Relaxed structures: amorphous Al0.9B0.1O0.91N0.39 on GaN

The learned potential PET-MAD made the insulator by melting and quenching. DFT then relaxed each cell, the stacks only partly.

A periodic stack with two interfaces, and hydrogen caps where the channel is cut (Al54B6Ga120H18N146O60), relaxed in r2SCAN:
404
Lattice="9.5674 5.5237 0 -9.5674 5.5237 0 0 0 47.8572" pbc="T T T"
Ga -3.144 5.549 0.022
Ga 6.381 5.509 0.014
Ga -4.763 2.821 0.092
Ga 1.598 2.784 0.095
Ga 3.224 5.545 0.083
Ga 0.067 5.555 0.074
N -7.978 4.66 0.55
N -0.024 1.808 0.604
N 3.185 1.845 0.637
N -3.173 1.88 0.641
N -1.539 4.572 0.597
N 7.981 4.612 0.624
N -4.766 4.663 0.62
N 3.208 7.421 0.647
N 1.638 4.63 0.687
N 4.784 4.579 0.655
N -3.137 7.349 0.69
N 0.07 7.394 0.684
Ga -7.98 4.611 2.544
Ga -3.181 1.846 2.59
Ga -0.015 1.827 2.572
Ga -4.783 4.619 2.595
Ga -1.586 4.592 2.576
Ga 1.599 4.611 2.624
Ga 4.785 4.595 2.597
Ga -6.374 7.363 2.586
Ga -3.177 7.366 2.602
Ga 0.009 7.377 2.593
Ga 3.181 7.378 2.598
Ga -1.589 10.124 2.57
N 0 0 3.237
N -4.784 2.762 3.237
N -1.595 2.762 3.237
N 1.595 2.762 3.237
N 4.784 2.762 3.237
N -6.378 5.524 3.237
N -3.189 5.524 3.237
N 0 5.524 3.237
N 3.189 5.524 3.237
N 6.378 5.524 3.237
N -1.595 8.286 3.237
N 1.595 8.286 3.237
Ga 0 0 5.194
Ga -4.784 2.762 5.194
Ga -1.595 2.762 5.194
Ga 1.595 2.762 5.194
Ga 4.784 2.762 5.194
Ga -6.378 5.524 5.194
Ga -3.189 5.524 5.194
Ga 0 5.524 5.194
Ga 3.189 5.524 5.194
Ga 6.378 5.524 5.194
Ga -1.595 8.286 5.194
Ga 1.595 8.286 5.194
N -3.189 1.841 5.835
N 0 1.841 5.835
N 3.189 1.841 5.835
N -7.973 4.603 5.835
N -4.784 4.603 5.835
N -1.595 4.603 5.835
N 1.595 4.603 5.835
N 4.784 4.603 5.835
N 7.973 4.603 5.835
N -3.189 7.365 5.835
N 0 7.365 5.835
N 3.189 7.365 5.835
Ga -3.189 1.841 7.792
Ga 0 1.841 7.792
Ga 3.189 1.841 7.792
Ga -7.973 4.603 7.792
Ga -4.784 4.603 7.792
Ga -1.595 4.603 7.792
Ga 1.595 4.603 7.792
Ga 4.784 4.603 7.792
Ga 7.973 4.603 7.792
Ga -3.189 7.365 7.792
Ga 0 7.365 7.792
Ga 3.189 7.365 7.792
N 0 0 8.432
N -4.784 2.762 8.432
N -1.595 2.762 8.432
N 1.595 2.762 8.432
N 4.784 2.762 8.432
N -6.378 5.524 8.432
N -3.189 5.524 8.432
N 0 5.524 8.432
N 3.189 5.524 8.432
N 6.378 5.524 8.432
N -1.595 8.286 8.432
N 1.595 8.286 8.432
Ga 0 0 10.389
Ga -4.784 2.762 10.389
Ga -1.595 2.762 10.389
Ga 1.595 2.762 10.389
Ga 4.784 2.762 10.389
Ga -6.378 5.524 10.389
Ga -3.189 5.524 10.389
Ga 0 5.524 10.389
Ga 3.189 5.524 10.389
Ga 6.378 5.524 10.389
Ga -1.595 8.286 10.389
Ga 1.595 8.286 10.389
N -3.189 1.841 11.029
N 0 1.841 11.029
N 3.189 1.841 11.029
N -7.973 4.603 11.029
N -4.784 4.603 11.029
N -1.595 4.603 11.029
N 1.595 4.603 11.029
N 4.784 4.603 11.029
N 7.973 4.603 11.029
N -3.189 7.365 11.029
N 0 7.365 11.029
N 3.189 7.365 11.029
H -3.189 1.841 12.049
H 0 1.841 12.049
H 3.189 1.841 12.049
H -7.973 4.603 12.049
H -1.595 4.603 12.049
H 4.784 4.603 12.049
H -3.189 7.365 12.049
H 0 7.365 12.049
H 3.189 7.365 12.049
H -3.189 1.841 16.009
H 0 1.841 16.009
H 3.189 1.841 16.009
H -7.973 4.603 16.009
H -1.595 4.603 16.009
H 4.784 4.603 16.009
H -3.189 7.365 16.009
H 0 7.365 16.009
H 3.189 7.365 16.009
N -3.189 1.841 17.029
N 0 1.841 17.029
N 3.189 1.841 17.029
N -7.973 4.603 17.029
N -4.784 4.603 17.029
N -1.595 4.603 17.029
N 1.595 4.603 17.029
N 4.784 4.603 17.029
N 7.973 4.603 17.029
N -3.189 7.365 17.029
N 0 7.365 17.029
N 3.189 7.365 17.029
Ga 0 0 17.669
Ga -4.784 2.762 17.669
Ga -1.595 2.762 17.669
Ga 1.595 2.762 17.669
Ga 4.784 2.762 17.669
Ga -6.378 5.524 17.669
Ga -3.189 5.524 17.669
Ga 0 5.524 17.669
Ga 3.189 5.524 17.669
Ga 6.378 5.524 17.669
Ga -1.595 8.286 17.669
Ga 1.595 8.286 17.669
N 0 0 19.626
N -4.784 2.762 19.626
N -1.595 2.762 19.626
N 1.595 2.762 19.626
N 4.784 2.762 19.626
N -6.378 5.524 19.626
N -3.189 5.524 19.626
N 0 5.524 19.626
N 3.189 5.524 19.626
N 6.378 5.524 19.626
N -1.595 8.286 19.626
N 1.595 8.286 19.626
Ga -3.189 1.841 20.266
Ga 0 1.841 20.266
Ga 3.189 1.841 20.266
Ga -7.973 4.603 20.266
Ga -4.784 4.603 20.266
Ga -1.595 4.603 20.266
Ga 1.595 4.603 20.266
Ga 4.784 4.603 20.266
Ga 7.973 4.603 20.266
Ga -3.189 7.365 20.266
Ga 0 7.365 20.266
Ga 3.189 7.365 20.266
N -3.189 1.841 22.223
N 0 1.841 22.223
N 3.189 1.841 22.223
N -7.973 4.603 22.223
N -4.784 4.603 22.223
N -1.595 4.603 22.223
N 1.595 4.603 22.223
N 4.784 4.603 22.223
N 7.973 4.603 22.223
N -3.189 7.365 22.223
N 0 7.365 22.223
N 3.189 7.365 22.223
Ga 0 0 22.863
Ga -4.784 2.762 22.863
Ga -1.595 2.762 22.863
Ga 1.595 2.762 22.863
Ga 4.784 2.762 22.863
Ga -6.378 5.524 22.863
Ga -3.189 5.524 22.863
Ga 0 5.524 22.863
Ga 3.189 5.524 22.863
Ga 6.378 5.524 22.863
Ga -1.595 8.286 22.863
Ga 1.595 8.286 22.863
N 0 0 24.82
N -4.784 2.762 24.82
N -1.595 2.762 24.82
N 1.595 2.762 24.82
N 4.784 2.762 24.82
N -6.378 5.524 24.82
N -3.189 5.524 24.82
N 0 5.524 24.82
N 3.189 5.524 24.82
N 6.378 5.524 24.82
N -1.595 8.286 24.82
N 1.595 8.286 24.82
Ga 4.78 4.605 25.449
Ga 3.182 7.349 25.443
Ga 6.384 7.358 25.424
Ga -0.01 1.839 25.462
Ga -4.793 4.617 25.484
Ga -1.594 4.603 25.469
Ga 1.589 4.618 25.471
Ga -6.378 7.36 25.458
Ga -3.181 7.37 25.46
Ga -0.008 7.361 25.516
Ga -1.589 10.126 25.483
Ga 1.588 10.116 25.498
N 6.371 7.338 27.336
N -0.035 1.844 27.428
N -1.638 4.587 27.408
N 1.548 4.623 27.417
N 4.777 4.58 27.365
N -6.41 7.343 27.405
N 3.177 7.3 27.368
N -3.166 7.371 27.406
N -1.574 10.132 27.443
N -4.832 4.628 27.482
N -0.036 7.346 27.521
N 1.551 10.054 27.48
Ga 1.567 2.785 27.933
Ga 4.768 8.254 27.9
Ga -1.674 2.754 28.045
Ga -3.203 5.542 28.038
Ga 6.357 5.506 28.033
Ga -4.785 8.271 27.997
Ga -0.003 0.021 28.128
Ga 3.184 5.447 28.111
Ga 1.625 8.182 28.073
Ga -1.618 8.319 28.139
Ga -6.473 5.505 28.175
Ga -0.069 5.473 28.195
O 4.821 7.901 29.69
O 1.503 2.783 29.87
N 6.372 5.48 29.931
O -2.96 5.741 29.915
O 1.922 7.659 29.927
N -4.79 8.179 29.894
N -1.803 2.758 29.996
N 3.287 5.262 30.018
N -6.932 5.737 30.015
N 0.006 0.205 30.14
N -0.193 5.334 30.094
O -1.854 8.53 30.073
Al 3.16 1.881 30.467
Al -0.132 2.12 30.595
Al 4.873 4.476 30.586
B -8.167 5.24 30.566
Al 3.536 7.042 30.595
Al 6.296 7.227 30.613
Al -1.827 4.527 30.682
Al -3.26 7.39 30.661
Al 7.903 4.817 30.816
Al 0.74 6.679 30.851
Al 1.852 4.155 31.178
O 1.452 9.784 31.553
O 2.95 2.823 31.937
O 0.15 3.19 31.994
O 1.741 5.738 32.02
O 4.926 7.361 31.965
B 0.4 9.09 32.091
O 7.419 6.276 32.18
O 0.35 7.751 32.206
O -2.889 4.236 32.338
N 5.034 4.54 32.396
N -3.659 7.184 32.426
O -0.752 9.791 32.39
Al 4.556 2.884 32.882
Al -4.177 3.132 33.18
Al 5.889 5.846 33.217
Al -2.694 5.885 33.214
O -0.861 5.601 33.281
Al 8.44 5.566 33.55
Al 0.883 6.155 33.529
Al -0.365 3.85 33.578
O -5.274 3.948 34.197
O 1.256 4.38 34.199
O 5.945 7.307 34.271
O -0.014 0.918 34.458
O 7.056 4.922 34.451
O 3.918 2.638 34.568
O 1.564 7.167 34.677
O -3.18 5.922 34.934
N -1.349 3.349 35.025
Al 2.495 3.671 35.27
Al -4.545 7.005 35.476
Al -2.775 2.116 35.827
Al -0.117 2.09 35.758
Al -5.319 3.872 35.927
Al -2.248 4.715 35.926
Al 6.854 4.385 36.127
O -5.586 5.785 36.34
Al 1.949 6.816 36.284
N 1.594 2.417 36.393
O -3.596 3.613 36.458
N -3.732 8.366 36.488
N 2.795 5.035 36.661
O 6.011 6.006 36.724
O -1.38 1.704 36.951
O -1.343 5.673 37.034
N 3.364 7.934 36.959
Al -7.084 6.433 37.148
O 0.353 7.39 37.119
Al 4.259 6.143 37.333
N -1.338 9.925 37.34
O -7.736 4.795 37.564
B -0.703 6.628 37.684
Al 0.281 9.277 37.687
B -3.77 8.12 37.795
Al 2.022 3.602 37.862
Al 7.654 5.975 38.065
O 2.941 2.051 38.515
Al 2.779 8.86 38.542
O 0.931 4.186 39.036
O 4.575 5.834 38.973
O -1.048 6.961 39.01
N -3.863 7.797 39.078
O 1.114 8.656 39.176
O 7.685 6.349 39.702
Al -5.465 7.197 39.802
O 3.71 8.417 39.885
Al -2.378 7.648 40.091
Al 0.177 7.664 40.222
Al 4.392 6.91 40.267
O -5.583 5.686 40.594
Al 0.372 4.302 40.653
O -1.16 8.744 40.78
Al -1.962 1.625 41.206
O -0.766 2.993 41.248
O 3.868 2.769 41.279
N 0.489 6.201 41.286
O 5.789 7.383 41.409
O -2.978 6.853 41.542
O 3.681 5.905 41.614
B 2.556 2.676 41.781
N 1.644 3.737 41.947
O 2.04 1.375 42.031
Al 2.057 5.548 42.187
Al -6.051 5.612 42.279
Al 0.35 2.072 42.433
N 6.216 4.179 42.417
Al -4.183 8.108 42.351
Al -1.463 9.798 42.382
Al 5.279 5.716 42.537
N -1.157 0.738 42.717
Al -4.647 2.927 42.87
Al -3.093 5.785 43.02
Al -0.077 7.03 42.953
N -6.075 4.031 43.227
N -4.718 6.63 43.384
N -0.272 8.793 43.355
O -3.249 4.015 43.465
O -1.475 6.121 43.711
O 1.469 6.301 43.689
N 5.008 6.927 43.806
O 0.322 2.277 44.192
O 2.66 2.397 44.51
Al -1.049 1.168 44.683
B 1.436 2.584 45.009
Al -6.447 3.883 45.016
Al -5.536 6.968 45.014
Al -0.144 9.117 45.147
Al -3.121 3.618 45.229
Al 1.673 6.589 45.394
Al -1.435 6.391 45.474
Al 4.809 6.551 45.477
O -1.868 2.478 45.774
O 9.263 5.397 45.754
N 1.672 8.443 45.791
O -6.226 5.462 45.875
O -4.731 2.964 45.974
O -2.75 5.216 45.997
N -1.401 8.101 45.992
O 6.131 5.69 46.114
O 0.199 5.784 46.057
O 3.203 5.945 46.068
O -4.598 7.8 46.147
O 1.118 3.002 46.235
Ga 9.522 5.52 47.727
Ga -1.57 2.725 47.756
Ga -6.362 5.569 47.787
Ga -4.731 8.258 47.849
Ga -1.574 8.283 47.803
Ga 1.604 8.341 47.765

A periodic stack with two interfaces, and hydrogen caps where the channel is cut (Al54B6Ga120H18N146O60), relaxed in r2SCAN:
404
Lattice="9.5674 5.5237 0 -9.5674 5.5237 0 0 0 46.3237" pbc="T T T"
Ga 4.833 2.852 0.02
Ga -9.522 5.5 0.028
Ga -6.339 5.496 0
Ga 0.043 5.466 0.012
Ga 6.336 5.573 0.029
Ga -4.844 2.824 0.116
Ga -1.626 2.772 0.064
Ga -3.173 5.588 0.053
N 0.007 1.848 0.551
N -1.595 4.613 0.647
N 7.961 4.639 0.598
N -0.018 7.323 0.612
N -6.328 7.367 0.628
N 3.156 7.372 0.622
N -3.221 1.875 0.664
N 1.58 4.525 0.665
N -4.729 4.638 0.708
N 4.786 4.66 0.698
N -3.171 7.406 0.674
N 1.624 10.108 0.663
Ga 0.013 1.847 2.559
Ga 3.193 1.845 2.569
Ga -4.778 4.614 2.627
Ga -1.592 4.611 2.599
Ga 1.594 4.587 2.585
Ga 4.779 4.611 2.607
Ga 7.969 4.608 2.578
Ga -3.189 7.374 2.607
Ga 0.001 7.358 2.569
Ga 3.173 7.361 2.575
Ga 6.372 7.367 2.615
Ga 1.605 10.117 2.588
N 0 0 3.237
N -4.784 2.762 3.237
N -1.595 2.762 3.237
N 1.595 2.762 3.237
N 4.784 2.762 3.237
N -6.378 5.524 3.237
N -3.189 5.524 3.237
N 0 5.524 3.237
N 3.189 5.524 3.237
N 6.378 5.524 3.237
N -1.595 8.286 3.237
N 1.595 8.286 3.237
Ga 0 0 5.194
Ga -4.784 2.762 5.194
Ga -1.595 2.762 5.194
Ga 1.595 2.762 5.194
Ga 4.784 2.762 5.194
Ga -6.378 5.524 5.194
Ga -3.189 5.524 5.194
Ga 0 5.524 5.194
Ga 3.189 5.524 5.194
Ga 6.378 5.524 5.194
Ga -1.595 8.286 5.194
Ga 1.595 8.286 5.194
N -3.189 1.841 5.835
N 0 1.841 5.835
N 3.189 1.841 5.835
N -7.973 4.603 5.835
N -4.784 4.603 5.835
N -1.595 4.603 5.835
N 1.595 4.603 5.835
N 4.784 4.603 5.835
N 7.973 4.603 5.835
N -3.189 7.365 5.835
N 0 7.365 5.835
N 3.189 7.365 5.835
Ga -3.189 1.841 7.792
Ga 0 1.841 7.792
Ga 3.189 1.841 7.792
Ga -7.973 4.603 7.792
Ga -4.784 4.603 7.792
Ga -1.595 4.603 7.792
Ga 1.595 4.603 7.792
Ga 4.784 4.603 7.792
Ga 7.973 4.603 7.792
Ga -3.189 7.365 7.792
Ga 0 7.365 7.792
Ga 3.189 7.365 7.792
N 0 0 8.432
N -4.784 2.762 8.432
N -1.595 2.762 8.432
N 1.595 2.762 8.432
N 4.784 2.762 8.432
N -6.378 5.524 8.432
N -3.189 5.524 8.432
N 0 5.524 8.432
N 3.189 5.524 8.432
N 6.378 5.524 8.432
N -1.595 8.286 8.432
N 1.595 8.286 8.432
Ga 0 0 10.389
Ga -4.784 2.762 10.389
Ga -1.595 2.762 10.389
Ga 1.595 2.762 10.389
Ga 4.784 2.762 10.389
Ga -6.378 5.524 10.389
Ga -3.189 5.524 10.389
Ga 0 5.524 10.389
Ga 3.189 5.524 10.389
Ga 6.378 5.524 10.389
Ga -1.595 8.286 10.389
Ga 1.595 8.286 10.389
N -3.189 1.841 11.029
N 0 1.841 11.029
N 3.189 1.841 11.029
N -7.973 4.603 11.029
N -4.784 4.603 11.029
N -1.595 4.603 11.029
N 1.595 4.603 11.029
N 4.784 4.603 11.029
N 7.973 4.603 11.029
N -3.189 7.365 11.029
N 0 7.365 11.029
N 3.189 7.365 11.029
H -3.189 1.841 12.049
H 0 1.841 12.049
H 3.189 1.841 12.049
H -7.973 4.603 12.049
H -1.595 4.603 12.049
H 4.784 4.603 12.049
H -3.189 7.365 12.049
H 0 7.365 12.049
H 3.189 7.365 12.049
H -3.189 1.841 16.009
H 0 1.841 16.009
H 3.189 1.841 16.009
H -7.973 4.603 16.009
H -1.595 4.603 16.009
H 4.784 4.603 16.009
H -3.189 7.365 16.009
H 0 7.365 16.009
H 3.189 7.365 16.009
N -3.189 1.841 17.029
N 0 1.841 17.029
N 3.189 1.841 17.029
N -7.973 4.603 17.029
N -4.784 4.603 17.029
N -1.595 4.603 17.029
N 1.595 4.603 17.029
N 4.784 4.603 17.029
N 7.973 4.603 17.029
N -3.189 7.365 17.029
N 0 7.365 17.029
N 3.189 7.365 17.029
Ga 0 0 17.669
Ga -4.784 2.762 17.669
Ga -1.595 2.762 17.669
Ga 1.595 2.762 17.669
Ga 4.784 2.762 17.669
Ga -6.378 5.524 17.669
Ga -3.189 5.524 17.669
Ga 0 5.524 17.669
Ga 3.189 5.524 17.669
Ga 6.378 5.524 17.669
Ga -1.595 8.286 17.669
Ga 1.595 8.286 17.669
N 0 0 19.626
N -4.784 2.762 19.626
N -1.595 2.762 19.626
N 1.595 2.762 19.626
N 4.784 2.762 19.626
N -6.378 5.524 19.626
N -3.189 5.524 19.626
N 0 5.524 19.626
N 3.189 5.524 19.626
N 6.378 5.524 19.626
N -1.595 8.286 19.626
N 1.595 8.286 19.626
Ga -3.189 1.841 20.266
Ga 0 1.841 20.266
Ga 3.189 1.841 20.266
Ga -7.973 4.603 20.266
Ga -4.784 4.603 20.266
Ga -1.595 4.603 20.266
Ga 1.595 4.603 20.266
Ga 4.784 4.603 20.266
Ga 7.973 4.603 20.266
Ga -3.189 7.365 20.266
Ga 0 7.365 20.266
Ga 3.189 7.365 20.266
N -3.189 1.841 22.223
N 0 1.841 22.223
N 3.189 1.841 22.223
N -7.973 4.603 22.223
N -4.784 4.603 22.223
N -1.595 4.603 22.223
N 1.595 4.603 22.223
N 4.784 4.603 22.223
N 7.973 4.603 22.223
N -3.189 7.365 22.223
N 0 7.365 22.223
N 3.189 7.365 22.223
Ga 0 0 22.863
Ga -4.784 2.762 22.863
Ga -1.595 2.762 22.863
Ga 1.595 2.762 22.863
Ga 4.784 2.762 22.863
Ga -6.378 5.524 22.863
Ga -3.189 5.524 22.863
Ga 0 5.524 22.863
Ga 3.189 5.524 22.863
Ga 6.378 5.524 22.863
Ga -1.595 8.286 22.863
Ga 1.595 8.286 22.863
N 0 0 24.82
N -4.784 2.762 24.82
N -1.595 2.762 24.82
N 1.595 2.762 24.82
N 4.784 2.762 24.82
N -6.378 5.524 24.82
N -3.189 5.524 24.82
N 0 5.524 24.82
N 3.189 5.524 24.82
N 6.378 5.524 24.82
N -1.595 8.286 24.82
N 1.595 8.286 24.82
Ga 0.003 1.841 25.411
Ga 3.195 1.849 25.44
Ga -1.592 4.614 25.414
Ga 1.596 4.616 25.428
Ga -4.78 4.581 25.454
Ga 4.791 4.617 25.499
Ga 7.958 4.603 25.499
Ga 6.363 7.348 25.482
Ga -3.189 7.368 25.494
Ga -0.01 7.371 25.485
Ga 3.189 7.366 25.469
Ga 1.6 10.11 25.466
N -1.604 4.619 27.321
N 1.598 4.621 27.336
N 0.014 1.836 27.353
N 3.19 1.853 27.4
N -4.788 4.527 27.394
N 3.175 7.349 27.407
N 6.369 7.321 27.431
N -0.051 7.385 27.431
N 1.628 10.082 27.449
N 4.8 4.631 27.463
N 7.971 4.611 27.466
N -3.223 7.355 27.508
Ga -1.6 2.762 27.862
Ga 1.581 2.797 27.923
Ga -6.327 5.515 27.943
Ga -9.532 5.53 27.956
Ga -3.193 5.461 27.99
Ga -0.006 5.512 28.042
Ga 4.753 2.802 28.071
Ga 3.163 5.534 28.053
Ga 1.583 8.2 28.104
Ga 4.758 8.18 28.158
Ga -1.629 8.304 28.176
Ga 6.384 5.527 28.283
O -1.554 3.024 29.689
O 1.501 2.983 29.796
O -3.448 5.077 29.823
O -9.366 5.581 29.842
O -6.228 5.713 29.827
O 3.067 5.387 29.893
N -0.01 5.473 29.903
O 1.542 7.771 29.931
O 4.574 2.985 29.983
N 4.846 7.998 30.074
N 6.6 5.39 30.196
N -1.596 8.431 30.161
Al -3.14 3.449 30.441
Al -0.092 3.75 30.435
Al -0.216 7.186 30.512
Al 3.026 3.732 30.584
Al -1.275 10.283 30.564
Al -7.787 5.848 30.72
Al -4.745 5.697 30.886
Al -3.474 8.561 31.087
Al 3.338 8.645 31.14
Al 1.967 6.092 31.272
Al 5.844 6.657 31.335
O 1.901 9.774 31.488
O -3.788 6.86 31.702
O 2.136 1.487 31.934
O -2.796 2.591 31.913
O -5.116 4.35 31.975
O -0.247 3.175 32.103
N 2.337 4.408 32.141
O 0.417 6.778 32.073
O 3.019 7.303 32.241
O -0.774 10.447 32.272
Al 1.388 2.871 32.684
Al 0.822 9.771 32.834
N 5.651 3.496 32.856
N 5.932 5.977 33.105
Al -1.673 3.207 33.268
B 5.303 4.69 33.492
Al -3.818 7.259 33.51
Al 7.737 5.631 33.563
Al -4.638 4.376 33.759
Al 0.066 6.715 33.831
N -2.842 4.465 33.902
Al 2.652 4.63 33.99
Al 2.535 7.699 34.025
O -0.584 5.066 34.103
O -8.226 5.439 34.055
N 0.8 8.469 34.11
O -1.395 1.719 34.237
B -1.908 5.499 34.179
N -2.025 6.996 34.234
N -5.102 6.106 34.3
N 2.009 2.861 34.399
O 1.817 6.123 34.423
Al -6.901 6.575 34.433
N 4.379 4.971 34.67
Al 5.2 6.749 34.711
N 4.171 8.369 34.663
N 8.044 4.688 35.131
Al 0.336 9.934 35.218
Al -2.232 8.426 35.447
O -4.089 8.131 35.678
Al -1.474 1.08 36.044
Al 1.322 2.749 36.097
O 0.37 1.17 36.226
Al -4.849 6.406 36.245
Al 4.432 3.966 36.255
O -6.677 6.472 36.295
N 6.111 7.123 36.302
Al -4.823 3.003 36.564
O 0.02 3.707 36.733
O 1.123 9.734 36.695
O 2.837 3.542 36.958
O -4.583 4.74 37.143
O -1.825 8.136 37.129
Al -7.968 5.852 37.384
O 5.572 4.476 37.585
B -0.053 4.697 37.636
N 3.43 7.828 37.63
O -0.994 5.649 37.662
Al 6.225 6.176 37.937
O 8.011 6.262 37.888
Al 1.893 8.717 37.893
O -4.316 7.063 37.967
Al -3.265 8.478 38.164
Al -0.995 7.223 38.459
O 1.004 4.707 38.635
O 0.741 7.606 38.596
Al 2.243 3.323 38.674
O -7.378 4.693 38.735
N 1.357 1.684 38.76
Al -4.536 5.526 38.838
Al -0.459 1.355 39.133
Al 3.848 7.035 39.141
N 5.531 6.742 39.526
O -2.152 8.214 39.526
Al 1.024 6.17 39.658
O 3.412 3.761 39.829
Al -7.593 5.867 40.039
O -5.8 5.987 40.078
O 0.034 10.965 40.147
O -0.586 6.317 40.216
N -1.289 2.523 40.313
N -3.429 5.011 40.277
O 2.649 6.384 40.252
Al -2.779 3.384 41.004
Al 3.082 4.81 41.148
Al -1.981 5.916 41.122
O 6.94 4.777 41.246
Al 5.838 6.035 41.179
Al -1.745 8.893 41.151
B -0.855 1.921 41.423
Al -4.85 5.567 41.475
B 0.141 10.884 41.568
O -7.933 5.638 41.868
O 1.633 4.466 41.995
O -3.429 2.074 42.099
O 4.504 5.241 42.109
O -2.155 7.411 42.089
O -0.252 9.515 42.055
O -1.867 4.506 42.214
N -0.464 1.082 42.355
O -5.176 4.222 42.51
O -4.663 6.926 42.535
Al 1.02 0.97 43.434
Al -3.09 7.5 43.641
Al 1.631 4.312 43.716
Al -3.528 2.105 43.849
B -5.409 4.321 43.844
Al -0.074 9.148 43.821
Al -1.625 4.587 43.925
Al 4.632 4.778 43.854
Al -5.824 7.237 43.875
N 1.923 2.405 44.199
N 5.052 2.984 44.444
O -1.632 8.462 44.438
O -2.118 2.979 44.538
O -4.866 3.135 44.538
O 0.027 4.838 44.496
N 3.01 5.176 44.496
N -6.001 5.463 44.481
O -2.727 5.871 44.521
O 5.896 5.964 44.498
O 1.236 8.248 44.454
O 0.242 10.808 44.508
Ga 1.674 2.706 46.182
Ga 1.574 8.267 46.219
Ga 3.138 5.505 46.281
Ga -1.593 8.293 46.316
